Relaxed structures from a DFT study of an N vacancy near the interface of Si3N4 on the polar faces of Al0.25Ga0.75N

They can include metastable forms and reference structures, such as a clean host or a free molecule. Learned potentials proposed many of the starting structures, and made any amorphous part.

A periodic cell (Al20Ga55H21N145Si50, net moment 1 μB), relaxed in r2SCAN:
291
Lattice="11.4786 0 0 -0.4415 11.4701 0 -0.3003 -0.2072 23.7841" pbc="T T T"
H 7.532 10.353 0.084
N 0.029 6.635 0.553
N 9.162 4.418 0.701
N 6.975 1.991 0.831
N 3.804 2.721 0.833
N 0.739 3.524 0.831
N 6.069 5.031 0.78
N 4.283 11.089 0.788
N 8.286 7.381 0.938
N 5.221 8.049 0.933
N 2.091 8.924 0.88
N 10.526 9.711 0.911
N 3.078 5.809 0.98
N 1.611 0.454 1.132
N 10.118 1.242 1.149
N 7.485 10.429 1.09
Al 0.346 1.696 1.196
Ga 6.539 0.277 1.439
Ga 8.724 2.49 1.354
Ga 5.672 3.193 1.414
Ga 10.928 4.866 1.415
Ga 1.767 7.058 1.396
Ga 10.122 7.866 1.355
Ga 3.376 0.916 1.476
Ga 2.557 4.095 1.47
Ga 7.821 5.578 1.457
Al 4.746 6.272 1.468
Ga 3.883 9.341 1.514
Al 0.797 10.192 1.49
Al 9.239 10.992 1.539
Ga 6.969 8.642 1.565
N 10.957 4.798 3.333
N 10.097 7.815 3.322
N 6.513 0.2 3.4
N 3.481 0.956 3.419
N 8.743 2.545 3.377
N 5.636 3.32 3.378
N 2.528 4.022 3.419
N 7.806 5.553 3.384
N 4.8 6.319 3.391
N 1.717 7.109 3.394
N 3.88 9.318 3.442
N 0.839 10.078 3.389
N 9.222 10.893 3.421
N 6.928 8.61 3.478
Ga 10.117 1.27 3.926
Al 3.014 5.811 3.937
Ga 1.677 0.449 3.96
Ga 6.968 2.009 3.985
Ga 3.888 2.757 4.017
Ga 0.766 3.419 4.006
Ga 9.176 4.301 4.001
Al 6.072 5.054 3.992
Ga -0.042 6.574 4.015
Ga 8.314 7.341 3.998
Al 5.199 8.068 4.034
Al 2.129 8.847 4.032
Ga 10.539 9.606 4.016
Ga 7.425 10.423 4.041
Ga 4.338 11.134 4.065
N 1.685 0.453 5.927
N 10.101 1.228 5.914
N 6.966 1.948 5.949
N 9.244 4.309 5.945
N 6.097 5.036 5.877
N 2.986 5.829 5.862
N 8.326 7.356 5.935
N 5.18 8.12 5.913
N 2.159 8.841 5.927
N 10.539 9.627 5.949
N 3.884 2.746 5.955
N 0.764 3.528 5.956
N -0.037 6.542 5.964
N 7.4 10.447 5.98
N 4.356 11.121 6.013
Ga 8.754 2.495 6.524
Ga 2.56 4.042 6.547
Ga 7.86 5.557 6.524
Ga 4.762 6.31 6.533
Al 1.713 7.082 6.511
Ga 6.965 8.631 6.535
Al 3.887 9.356 6.549
Al 6.531 0.206 6.574
Ga 3.449 0.96 6.592
Ga 0.372 1.726 6.6
Ga 5.658 3.257 6.563
Al 10.974 4.793 6.552
Ga 10.104 7.851 6.568
Ga 0.83 10.131 6.587
Ga 9.206 10.913 6.556
N 10.992 4.78 8.443
N 1.723 7.084 8.397
N 3.921 9.321 8.434
N 6.527 0.208 8.469
N 3.418 0.995 8.55
N 8.754 2.495 8.47
N 5.624 3.28 8.515
N 2.607 3.998 8.505
N 7.819 5.548 8.455
N 4.822 6.308 8.491
N 10.103 7.896 8.503
N 6.942 8.614 8.473
N 9.21 10.909 8.511
N 0.417 1.691 8.562
N 0.849 10.184 8.552
Ga 9.195 4.305 9.041
Ga -0.039 6.592 9.049
Ga 8.311 7.35 9.039
Al 5.22 8.081 9.047
Ga 10.082 1.228 9.127
Ga 6.977 1.993 9.107
Al 3.895 2.75 9.126
Al 6.102 5.027 9.07
Ga 3.019 5.806 9.106
Ga 2.155 8.843 9.128
Ga 7.426 10.4 9.098
Ga 4.303 11.125 9.091
Al 1.718 0.446 9.198
Ga 0.84 3.509 9.158
Ga 10.556 9.685 9.204
N 8.345 7.374 10.943
N 5.215 8.081 10.929
N 3.904 2.757 11.021
N 9.195 4.311 10.961
N 6.13 4.995 10.959
N 2.97 5.834 11.049
N -0.013 6.634 10.966
N 4.26 11.041 11.028
N 1.69 0.449 11.12
N 10.068 1.291 11.068
N 7.038 1.974 11.074
N 2.187 8.79 11.086
N 7.433 10.404 11.055
N 0.821 3.49 11.154
N 10.562 9.749 11.22
Ga 10.966 4.86 11.539
Ga 6.468 0.16 11.598
Al 8.784 2.577 11.579
Ga 5.672 3.224 11.642
Ga 7.861 5.614 11.599
Ga 4.787 6.269 11.566
Ga 10.102 7.895 11.611
Ga 6.987 8.593 11.573
Al 3.931 9.259 11.621
Ga 3.48 0.963 11.736
Al 0.349 1.702 11.669
Al 1.675 7.06 11.685
Ga 2.61 4.053 11.796
Ga 9.132 11.018 11.766
Ga 0.953 10.103 11.865
H 0.211 1.517 13.245
H 3.747 1.133 13.309
N 6.102 0.004 13.428
N 8.93 2.951 13.378
N 10.795 5.197 13.464
N 8.079 5.771 13.514
N 5.028 6.112 13.456
N 10.002 7.814 13.502
N 6.994 8.288 13.459
N 1.405 7.136 13.556
N 4.08 8.68 13.561
N 5.594 3.143 13.731
N 2.975 4.287 13.661
N 9.025 -0.01 13.791
N 1.634 9.813 13.777
H 6.57 3.392 13.938
H -0.009 4.535 13.877
Si 9.148 4.561 13.943
Si 8.405 7.417 14.013
Si 5.508 7.618 14.05
H 4.271 9.617 13.955
Si -0.206 6.838 14.119
Si 4.579 4.661 14.212
H 0.479 2.672 14.275
Si 2.409 8.321 14.313
H 9.337 10.966 14.331
Si 5.621 1.345 14.448
Si 8.848 1.718 14.544
Si 6.967 11.179 14.486
N 0.585 3.392 15.003
N 7.278 1.383 15.144
Si 2.2 3.915 15.125
Si 0.957 10.595 15.056
N 1.583 0.8 15.308
N 10.721 10.631 15.425
N 9.21 4.301 15.611
N 10.136 1.832 15.699
N 3.4 2.757 15.707
N 8.471 7.859 15.718
N 4.676 0.474 15.768
N 5.701 7.659 15.76
N 6.601 10.182 15.797
N 4.739 4.855 15.94
N -0.371 6.799 15.869
Si -0.054 0.799 16.011
Si 10.642 3.452 16.015
N 2.825 8.036 16.006
Si 3.049 1.192 16.122
H 9.061 5.102 16.211
N 1.977 5.267 16.252
Si 7.044 8.593 16.303
Si 9.811 7.581 16.746
N 1.306 10.017 16.702
Si 4.574 3.365 16.832
Si 4.386 7.939 16.753
Si 5.275 10.874 16.779
H 6.444 2.064 16.926
Si 0.523 5.769 17
Si 3.474 5.413 17.051
Si -0.352 10.185 17.059
N -0.378 4.242 17.439
Si 2.515 9.171 17.441
N 4.246 9.587 17.38
N 5.723 2.384 17.579
N -0.101 0.314 17.718
H 6.812 6.048 17.691
N 2.594 1.377 17.762
N 10.312 8.932 17.758
N 9.398 6.439 17.946
N 6.835 0.132 18.033
N 4.075 6.718 17.96
N 7.076 8.776 18.015
N 3.537 4.026 18.05
H 2.046 0.638 18.174
H 8.716 2.206 18.266
N 0.606 6.762 18.445
N 9.633 2.237 18.702
Si 7.922 6 18.655
Si 7.362 10.377 18.728
Si 2.71 2.755 18.768
Si 10.056 3.924 18.84
Si 10.37 0.725 19.031
Si 5.901 1.294 19.017
N 8.356 4.439 19.204
Si 10.566 6.529 19.231
N 2.094 8.875 19.18
N 8.984 10.72 19.261
Si 10.106 9.331 19.459
Si 6.508 8.143 19.584
Si 4.283 6.297 19.686
N 4.978 -0.065 19.82
N 1.359 3.09 19.796
Si 1.603 7.295 19.792
N 10.928 4.978 19.917
N 3.845 2.292 19.951
N 5.425 4.92 20.038
N 2.568 5.895 20.133
N 7.498 6.871 20.104
N 4.897 7.946 20.135
N 6.394 2.489 20.239
N 9.89 7.807 20.158
N 6.663 9.771 20.186
N 2.135 0.346 20.334
Si 7.126 4.04 20.315
N -0.052 9.938 20.434
Si 1.699 10.093 20.421
Si 1.139 4.69 20.457
Si 4.894 3.384 20.613
Si 3.769 0.741 20.651
N 10.966 1.074 20.68
Si 4.778 9.749 20.666
Si 1.115 1.647 20.813
H -0.421 10.769 20.906
Si 8.694 7.381 21.326
N 0.688 7.386 21.413
H 0.133 8.242 21.371
Si 9.49 1.601 21.527
N 3.116 9.899 21.526
Si 7.254 10.084 21.803
N 8.433 0.23 22.09
N 7.335 4.342 22.054
N 0.782 4.839 22.179
N 9.547 6.04 22.217
N 8.177 8.72 22.205
N 4.045 0.946 22.335
N 4.48 3.652 22.267
N 5.514 10.147 22.274
N 1.613 2.268 22.368
N 10.109 3.058 22.384
H 5.438 6.149 22.413
H 7.668 0.763 22.527
Si -0.166 6.249 22.507
Si 8.943 4.422 22.715
Si 5.741 4.759 22.806
Si 4.036 10.832 22.817
Si 3.395 2.414 22.893
Si 0.348 3.352 22.875
H 1.85 8.706 23.641
H 7.932 7.347 23.71
H 4.959 7.904 23.696
H 10.124 9.542 23.674

A periodic cell (Al20Ga55H21N145Si50, charge -1), relaxed in r2SCAN:
291
Lattice="11.4786 0 0 -0.4415 11.4701 0 -0.3003 -0.2072 23.7841" pbc="T T T"
H 7.427 10.317 0.09
Al 0.199 1.464 0.602
N 0.015 6.598 0.551
N 9.141 4.384 0.682
N 6.952 1.969 0.843
N 3.789 2.699 0.821
N 0.698 3.447 0.757
N 6.051 5.013 0.786
N 4.265 11.072 0.781
N 8.26 7.352 0.938
N 5.184 8.016 0.934
N 2.063 8.881 0.886
N 10.484 9.675 0.923
N 3.045 5.753 0.998
N 1.576 0.39 1.051
N 7.44 10.396 1.095
Ga 3.305 0.895 1.446
Ga 8.681 2.472 1.415
Ga 5.642 3.17 1.42
Ga 10.92 4.772 1.396
Ga 1.744 7.016 1.4
Ga 10.106 7.817 1.358
Ga 6.507 0.259 1.456
N 10.116 1.215 1.532
Ga 2.484 4.027 1.45
Ga 7.811 5.544 1.46
Al 4.71 6.234 1.475
Ga 3.85 9.323 1.505
Al 0.767 10.159 1.488
Ga 6.933 8.604 1.571
Al 9.186 10.915 1.606
N 10.94 4.736 3.321
N 10.075 7.763 3.325
N 6.473 0.177 3.414
N 3.429 0.932 3.395
N 8.666 2.554 3.417
N 5.595 3.3 3.382
N 2.487 3.989 3.407
N 7.778 5.533 3.386
N 4.767 6.291 3.394
N 1.688 7.085 3.398
N 3.846 9.295 3.435
N 0.801 10.069 3.388
N 6.884 8.571 3.482
N 9.157 10.79 3.466
Ga 10.107 1.24 3.734
Ga 1.588 0.492 3.934
Al 2.978 5.774 3.92
Ga 6.92 1.99 4.001
Ga 3.845 2.729 4
Ga 0.742 3.321 3.993
Ga 9.154 4.286 4.008
Al 6.043 5.03 3.99
Ga -0.064 6.516 4.003
Ga 8.286 7.317 3.997
Al 5.158 8.041 4.032
Al 2.091 8.835 4.023
Ga 10.516 9.559 4.023
Ga 7.372 10.384 4.059
Ga 4.283 11.119 4.054
N 1.661 0.431 5.927
N 10.078 1.206 5.855
N 3.858 2.724 5.947
N 6.073 5.018 5.878
N 2.962 5.804 5.856
N 8.301 7.337 5.937
N 5.151 8.1 5.914
N 2.135 8.819 5.922
N 6.933 1.927 5.963
N 0.74 3.505 5.958
N 9.223 4.296 5.953
N -0.059 6.516 5.96
N 10.52 9.598 5.957
N 7.363 10.424 5.995
N 4.324 11.103 6.009
Ga 8.745 2.461 6.488
Ga 2.53 4.017 6.535
Al 10.958 4.768 6.546
Ga 7.838 5.536 6.521
Ga 4.734 6.289 6.525
Al 1.69 7.06 6.498
Ga 6.939 8.609 6.534
Al 3.86 9.339 6.542
Ga 9.186 10.908 6.518
Al 6.498 0.187 6.572
Ga 3.414 0.941 6.581
Ga 0.333 1.699 6.572
Ga 5.628 3.238 6.558
Ga 10.084 7.826 6.562
Ga 0.809 10.117 6.575
N 10.977 4.768 8.443
N 1.707 7.071 8.389
N 3.903 9.309 8.431
N 6.505 0.195 8.47
N 3.4 0.983 8.548
N 8.738 2.48 8.453
N 5.604 3.27 8.515
N 2.591 3.985 8.501
N 7.801 5.535 8.455
N 4.804 6.296 8.488
N 10.087 7.879 8.501
N 6.924 8.598 8.475
N 0.833 10.17 8.549
N 9.193 10.897 8.493
N 0.396 1.676 8.553
Ga 9.179 4.288 9.027
Ga -0.053 6.578 9.041
Ga 8.295 7.336 9.032
Al 5.202 8.07 9.04
Ga 10.065 1.215 9.111
Ga 6.964 1.983 9.091
Al 3.877 2.737 9.119
Ga 0.823 3.491 9.143
Al 6.085 5.016 9.063
Ga 3.002 5.792 9.097
Ga 2.137 8.832 9.12
Ga 7.413 10.39 9.082
Ga 4.283 11.115 9.086
Al 1.697 0.435 9.186
Ga 10.537 9.675 9.185
N 8.337 7.368 10.938
N 5.205 8.079 10.924
N 3.892 2.751 11.017
N 9.185 4.308 10.953
N 6.12 4.992 10.956
N 2.961 5.83 11.044
N -0.019 6.63 10.962
N 7.425 10.402 11.047
N 4.25 11.037 11.026
N 1.677 0.444 11.114
N 10.057 1.287 11.059
N 7.031 1.973 11.065
N 0.812 3.485 11.148
N 2.177 8.787 11.083
N 10.551 9.744 11.21
Ga 10.959 4.855 11.528
Ga 6.46 0.159 11.586
Al 8.776 2.575 11.572
Ga 5.662 3.219 11.628
Ga 7.853 5.61 11.592
Ga 4.777 6.269 11.558
Ga 10.095 7.891 11.601
Ga 6.981 8.59 11.562
Al 3.922 9.256 11.613
Ga 3.466 0.957 11.731
Al 0.339 1.698 11.661
Al 1.669 7.057 11.681
Ga 2.601 4.049 11.789
Ga 9.125 11.015 11.752
Ga 0.94 10.1 11.859
H 0.204 1.526 13.24
H 3.724 1.125 13.302
N 6.111 0.021 13.422
N 8.935 2.959 13.372
N 5.028 6.126 13.448
N 10.798 5.202 13.457
N 8.08 5.778 13.509
N 10.005 7.818 13.495
N 6.998 8.297 13.452
N 1.41 7.143 13.554
N 4.08 8.692 13.557
N 5.597 3.151 13.722
N 2.976 4.297 13.655
N 9.036 0 13.788
N 1.624 9.822 13.783
H 6.574 3.404 13.917
H -0.006 4.54 13.87
Si 9.152 4.57 13.938
H 4.272 9.63 13.948
Si 8.409 7.425 14.008
Si 5.512 7.631 14.044
Si -0.201 6.844 14.115
Si 4.582 4.672 14.201
H 0.484 2.687 14.283
Si 2.409 8.335 14.311
H 9.347 10.978 14.329
Si 5.639 1.36 14.445
Si 8.861 1.729 14.541
Si 6.978 11.192 14.478
N 0.592 3.408 15.009
N 7.291 1.396 15.138
Si 2.21 3.928 15.125
Si 0.96 10.616 15.064
N 1.593 0.821 15.309
N 10.728 10.66 15.442
N 9.215 4.32 15.607
N 10.139 1.853 15.705
N 3.418 2.775 15.7
N 8.485 7.875 15.713
N 4.696 0.495 15.765
N 5.715 7.679 15.754
N 6.615 10.197 15.789
N 4.754 4.875 15.925
N -0.359 6.808 15.864
Si -0.046 0.827 16.031
Si 10.644 3.473 16.02
N 2.835 8.056 16.004
Si 3.066 1.209 16.114
H 9.063 5.122 16.204
N 1.99 5.277 16.256
Si 7.06 8.611 16.3
Si 9.832 7.607 16.742
Si 4.401 7.961 16.748
N 1.318 10.045 16.713
Si 4.602 3.385 16.818
Si 5.3 10.896 16.779
H 6.481 2.09 16.912
Si 3.495 5.432 17.044
Si 0.532 5.778 17.004
Si -0.341 10.225 17.079
N -0.38 4.251 17.448
Si 2.531 9.191 17.439
N 4.263 9.61 17.369
N 5.761 2.412 17.564
N -0.104 0.355 17.737
H 6.835 6.09 17.704
N 2.624 1.395 17.752
N 10.334 8.953 17.756
N 9.422 6.469 17.944
N 6.875 0.158 18.023
N 3.574 4.046 18.039
N 4.099 6.737 17.951
N 7.103 8.804 18.011
H 2.087 0.655 18.177
H 8.732 2.224 18.299
N 0.631 6.783 18.436
Si 7.951 6.041 18.662
Si 7.404 10.404 18.728
N 9.617 2.258 18.797
Si 2.754 2.773 18.753
Si 10.065 3.935 18.874
Si 5.943 1.328 19.011
Si 10.382 0.762 19.094
N 8.375 4.483 19.214
Si 10.593 6.549 19.228
N 2.138 8.879 19.175
N 9.023 10.733 19.274
Si 10.146 9.351 19.463
Si 6.544 8.176 19.586
Si 4.31 6.327 19.678
N 5.042 -0.042 19.813
N 1.404 3.111 19.768
Si 1.626 7.309 19.792
N 3.904 2.301 19.92
N 10.96 5.003 19.909
N 5.444 4.944 20.027
N 2.599 5.915 20.123
N 7.53 6.909 20.113
N 4.934 7.975 20.126
N 6.445 2.521 20.238
N 9.925 7.828 20.156
N 6.71 9.801 20.19
N 2.21 0.351 20.305
Si 7.13 4.098 20.31
Si 1.17 4.705 20.447
N 0.008 9.947 20.419
Si 1.758 10.101 20.413
Si 3.831 0.756 20.642
Si 4.926 3.401 20.612
N 11.068 1.066 20.681
Si 4.838 9.783 20.67
Si 1.198 1.657 20.781
H -0.336 10.809 20.855
Si 8.732 7.419 21.335
N 0.714 7.397 21.416
H 0.17 8.258 21.381
N 3.176 9.911 21.519
Si 7.329 10.153 21.803
N 7.324 4.379 22.048
N 8.535 0.295 22.052
Si 10.098 1.249 22.181
N 0.798 4.851 22.157
N 9.553 6.059 22.211
N 8.247 8.782 22.201
H 7.763 0.935 22.263
N 4.089 0.964 22.324
N 1.678 2.311 22.318
N 10.075 3.098 22.281
N 4.495 3.665 22.258
N 5.576 10.206 22.271
H 5.424 6.16 22.431
Si -0.16 6.248 22.505
Si 8.94 4.414 22.685
Si 0.338 3.356 22.821
Si 5.741 4.769 22.816
Si 4.072 10.851 22.818
Si 3.411 2.425 22.881
H 1.813 8.671 23.647
H 7.913 7.302 23.71
H 4.922 7.858 23.697
H 10.06 9.497 23.688

A periodic cell (Al20Ga55H21N145Si50, net moment 1 μB), relaxed in r2SCAN:
291
Lattice="11.4786 0 0 -0.4415 11.4701 0 -0.3003 -0.2072 23.7841" pbc="T T T"
H 7.421 10.291 0.075
N 0.019 6.607 0.549
N 9.147 4.394 0.679
Al 0.292 1.575 0.772
N 6.948 1.976 0.83
N 3.79 2.703 0.825
N 0.708 3.477 0.77
N 6.056 5.017 0.782
N 4.271 11.073 0.779
N 8.268 7.357 0.933
N 5.197 8.022 0.93
N 2.075 8.891 0.875
N 10.502 9.681 0.905
N 3.055 5.768 0.988
N 1.593 0.404 1.065
N 10.048 1.199 1.067
N 7.447 10.396 1.079
Ga 6.517 0.261 1.442
Ga 8.691 2.475 1.356
Ga 5.648 3.178 1.416
Ga 10.918 4.814 1.396
Ga 1.753 7.028 1.395
Ga 10.109 7.833 1.352
Ga 3.337 0.896 1.454
Ga 2.514 4.05 1.458
Ga 7.811 5.552 1.455
Al 4.722 6.244 1.471
Ga 3.863 9.324 1.503
Al 0.778 10.161 1.478
Al 9.201 10.951 1.527
Ga 6.944 8.61 1.569
N 10.947 4.767 3.316
N 10.081 7.792 3.318
N 6.491 0.183 3.399
N 3.441 0.936 3.4
N 8.747 2.514 3.366
N 5.62 3.3 3.378
N 2.498 3.991 3.408
N 7.794 5.528 3.381
N 4.782 6.298 3.39
N 1.7 7.09 3.391
N 3.862 9.301 3.432
N 0.82 10.066 3.377
N 9.205 10.884 3.406
N 6.912 8.588 3.479
Ga 10.143 1.253 3.94
Al 2.993 5.785 3.926
Ga 1.626 0.45 3.954
Ga 6.96 1.99 3.98
Ga 3.865 2.733 4.006
Ga 0.742 3.378 4.003
Ga 9.168 4.277 3.993
Al 6.056 5.034 3.99
Ga -0.057 6.547 4.005
Ga 8.3 7.319 3.996
Al 5.179 8.051 4.03
Al 2.11 8.833 4.023
Ga 10.522 9.59 4.003
Ga 7.408 10.409 4.036
Ga 4.308 11.121 4.055
N 1.67 0.437 5.927
N 10.085 1.211 5.923
N 6.955 1.934 5.943
N 3.87 2.729 5.946
N 9.232 4.292 5.938
N 6.084 5.022 5.874
N 2.971 5.811 5.854
N 8.312 7.34 5.932
N 5.164 8.106 5.909
N 2.144 8.826 5.919
N 10.523 9.613 5.939
N 0.749 3.511 5.956
N -0.051 6.525 5.956
N 7.387 10.432 5.974
N 4.34 11.109 6.004
Ga 8.742 2.479 6.524
Ga 2.545 4.026 6.541
Al 10.962 4.777 6.549
Ga 7.848 5.54 6.519
Ga 4.747 6.295 6.527
Al 1.7 7.066 6.502
Ga 6.95 8.616 6.529
Al 3.872 9.344 6.543
Al 6.516 0.193 6.566
Ga 3.432 0.945 6.587
Ga 0.36 1.711 6.604
Ga 5.643 3.242 6.555
Ga 10.092 7.836 6.56
Ga 0.815 10.117 6.581
Ga 9.191 10.897 6.555
N 10.982 4.771 8.44
N 1.714 7.075 8.39
N 3.91 9.313 8.429
N 6.516 0.199 8.463
N 3.407 0.985 8.546
N 8.743 2.486 8.469
N 5.613 3.27 8.51
N 2.597 3.988 8.5
N 7.81 5.538 8.451
N 4.812 6.299 8.486
N 10.094 7.886 8.496
N 6.932 8.605 8.468
N 0.838 10.174 8.548
N 9.199 10.898 8.509
N 0.406 1.681 8.565
Ga 9.185 4.297 9.039
Ga -0.048 6.583 9.043
Ga 8.302 7.341 9.032
Al 5.209 8.073 9.041
Ga 10.071 1.218 9.126
Ga 6.967 1.984 9.103
Al 3.885 2.74 9.121
Al 6.092 5.018 9.064
Ga 3.009 5.796 9.1
Ga 2.144 8.835 9.124
Ga 7.415 10.392 9.094
Ga 4.292 11.117 9.087
Al 1.707 0.436 9.196
Ga 0.831 3.5 9.155
Ga 10.546 9.675 9.201
N 8.34 7.37 10.937
N 5.208 8.078 10.924
N 3.896 2.752 11.017
N 9.188 4.309 10.959
N 6.123 4.992 10.954
N 2.963 5.83 11.044
N -0.017 6.631 10.962
N 4.254 11.038 11.024
N 1.682 0.444 11.118
N 10.061 1.288 11.067
N 7.032 1.972 11.07
N 2.18 8.788 11.084
N 7.426 10.402 11.052
N 0.815 3.486 11.152
N 10.555 9.744 11.216
Ga 10.961 4.857 11.536
Ga 6.461 0.158 11.593
Al 8.778 2.575 11.579
Ga 5.665 3.22 11.636
Ga 7.854 5.612 11.595
Ga 4.781 6.268 11.56
Ga 10.097 7.891 11.606
Ga 6.982 8.589 11.567
Al 3.925 9.256 11.615
Ga 3.472 0.958 11.734
Al 0.343 1.699 11.669
Al 1.671 7.057 11.683
Ga 2.604 4.05 11.793
Ga 9.127 11.015 11.762
Ga 0.945 10.1 11.866
H 0.207 1.522 13.247
H 3.731 1.127 13.305
N 6.104 0.013 13.425
N 8.932 2.955 13.378
N 10.795 5.2 13.461
N 8.078 5.775 13.509
N 5.025 6.119 13.45
N 10.003 7.816 13.498
N 6.994 8.292 13.454
N 1.406 7.141 13.555
N 4.077 8.688 13.558
N 5.592 3.147 13.726
N 2.971 4.291 13.659
N 9.03 -0.004 13.792
N 1.62 9.82 13.786
H 6.568 3.399 13.927
H -0.009 4.537 13.874
Si 9.148 4.567 13.94
H 4.271 9.625 13.949
Si 8.405 7.421 14.009
Si 5.507 7.624 14.044
Si -0.204 6.841 14.117
Si 4.577 4.667 14.206
H 0.475 2.68 14.284
Si 2.405 8.332 14.312
H 9.34 10.974 14.335
Si 5.628 1.354 14.446
Si 8.852 1.725 14.547
Si 6.971 11.186 14.48
N 0.583 3.401 15.011
N 7.281 1.39 15.142
Si 2.201 3.92 15.126
Si 0.952 10.611 15.067
N 1.582 0.816 15.317
N 10.719 10.653 15.447
N 9.209 4.317 15.609
N 10.128 1.846 15.716
N 3.408 2.767 15.705
N 8.478 7.869 15.713
N 4.685 0.486 15.767
N 5.707 7.669 15.755
N 6.607 10.19 15.79
N 4.744 4.867 15.932
N -0.366 6.802 15.867
Si -0.055 0.82 16.035
Si 10.636 3.466 16.02
N 2.828 8.051 16.006
Si 3.057 1.201 16.119
H 9.058 5.118 16.207
N 1.98 5.27 16.257
Si 7.051 8.602 16.296
Si 9.823 7.599 16.741
Si 4.393 7.952 16.748
N 1.311 10.04 16.716
Si 4.588 3.376 16.824
Si 5.288 10.886 16.776
H 6.462 2.078 16.911
Si 3.483 5.423 17.046
Si 0.523 5.771 17.003
Si -0.348 10.214 17.08
Si 2.524 9.184 17.437
N 4.257 9.6 17.376
N -0.389 4.241 17.452
N 5.746 2.399 17.569
N -0.113 0.343 17.746
H 6.819 6.082 17.702
N 2.614 1.385 17.76
N 10.326 8.944 17.759
N 9.41 6.46 17.942
N 6.868 0.147 18.022
N 3.557 4.038 18.046
N 4.087 6.729 17.954
N 7.095 8.79 18.009
H 2.068 0.647 18.177
H 8.727 2.211 18.31
N 0.618 6.771 18.442
Si 7.938 6.032 18.656
Si 7.392 10.389 18.72
N 9.607 2.245 18.819
Si 2.73 2.767 18.758
Si 10.054 3.926 18.871
Si 5.943 1.314 19.007
Si 10.366 0.741 19.092
N 8.361 4.471 19.21
Si 10.578 6.539 19.226
N 2.125 8.873 19.177
N 9.007 10.718 19.284
Si 10.135 9.337 19.463
Si 6.526 8.163 19.578
Si 4.294 6.318 19.677
N 5.022 -0.04 19.811
N 1.37 3.097 19.776
Si 1.615 7.303 19.79
N 10.939 4.994 19.916
N 3.857 2.31 19.951
N 5.431 4.938 20.032
N 2.583 5.904 20.125
N 7.515 6.898 20.111
N 4.918 7.966 20.127
N 6.421 2.514 20.234
N 9.913 7.816 20.158
N 6.686 9.791 20.179
N 2.185 0.343 20.318
Si 7.112 4.089 20.301
Si 1.153 4.701 20.439
N -0.007 9.932 20.425
Si 1.742 10.091 20.414
Si 3.81 0.756 20.642
Si 4.907 3.396 20.611
N 11.037 1.045 20.707
Si 4.818 9.775 20.66
Si 1.174 1.647 20.79
H -0.357 10.78 20.879
Si 8.715 7.412 21.326
N 0.705 7.396 21.419
H 0.162 8.258 21.38
N 3.162 9.906 21.519
Si 7.3 10.135 21.782
N 8.484 0.312 22.008
N 7.322 4.363 22.044
Si 9.975 1.284 22.105
N 0.789 4.854 22.157
N 9.546 6.051 22.212
N 8.232 8.78 22.193
N 4.071 0.957 22.328
N 1.648 2.291 22.34
N 10.083 3.07 22.308
N 4.488 3.662 22.264
N 5.563 10.2 22.265
H 7.73 0.888 22.401
H 5.431 6.158 22.424
Si -0.165 6.255 22.501
Si 8.929 4.422 22.691
Si 0.35 3.369 22.824
Si 5.738 4.766 22.811
Si 4.062 10.845 22.812
Si 3.411 2.421 22.885
H 1.831 8.675 23.636
H 7.916 7.306 23.706
H 4.935 7.866 23.693
H 10.092 9.495 23.668
